Relaxed crystal structures

BaTaO3 (Pm-3m), relaxed in PBEsol:
{"group": "Pm-3m", "cell": {"a": 4.071}, "sites": [["Ba", "1a", 0, 0, 0], ["Ta", "1b", 0.5, 0.5, 0.5], ["O", "3c", 0, 0.5, 0.5]]}

Ba2TaO4 (I4/mmm), relaxed in r2SCAN:
{"group": "I4/mmm", "cell": {"a": 4.086, "c": 13.428}, "sites": [["Ba", "4e", 0, 0, 0.3507], ["Ta", "2a", 0, 0, 0], ["O", "4c", 0, 0.5, 0], ["O", "4e", 0, 0, 0.1507]]}

Ba2HfO4 (I4/mmm), relaxed in r2SCAN:
{"group": "I4/mmm", "cell": {"a": 4.166, "c": 13.482}, "sites": [["Ba", "4e", 0, 0, 0.3524], ["Hf", "2a", 0, 0, 0], ["O", "4c", 0, 0.5, 0], ["O", "4e", 0, 0, 0.1561]]}

BaNbO3 (Pm-3m), relaxed in PBEsol:
{"group": "Pm-3m", "cell": {"a": 4.073}, "sites": [["Ba", "1a", 0, 0, 0], ["Nb", "1b", 0.5, 0.5, 0.5], ["O", "3c", 0, 0.5, 0.5]]}

Sc2Ti4O9 (P-3c1), relaxed in r2SCAN:
{"group": "P-3c1", "cell": {"a": 5.183, "c": 13.978}, "sites": [["Sc", "4c", 0, 0, 0.1455], ["Ti", "4d", "1/3", "2/3", 0.0126], ["Ti", "4d", "1/3", "2/3", 0.3158], ["O", "6f", 0.3111, 0, 0.25], ["O", "12g", 0.0239, 0.37, 0.917]]}

Ti3O4 (I4/mmm), relaxed in r2SCAN:
{"group": "I4/mmm", "cell": {"a": 4.125, "c": 8.157}, "sites": [["Ti", "2a", 0, 0, 0], ["Ti", "4d", 0, 0.5, 0.25], ["O", "4c", 0, 0.5, 0], ["O", "4e", 0, 0, 0.2556]]}
